Relaxed crystal structures

ZrTi3N4 (R-3m), relaxed in r2SCAN:
{"group": "R-3m", "cell": {"a": 3.057, "c": 30.015}, "sites": [["Zr", "3a", 0, 0, 0], ["Ti", "3b", 0, 0, 0.5], ["Ti", "6c", 0, 0, 0.2471], ["N", "6c", 0, 0, 0.1265], ["N", "6c", 0, 0, 0.38]]}
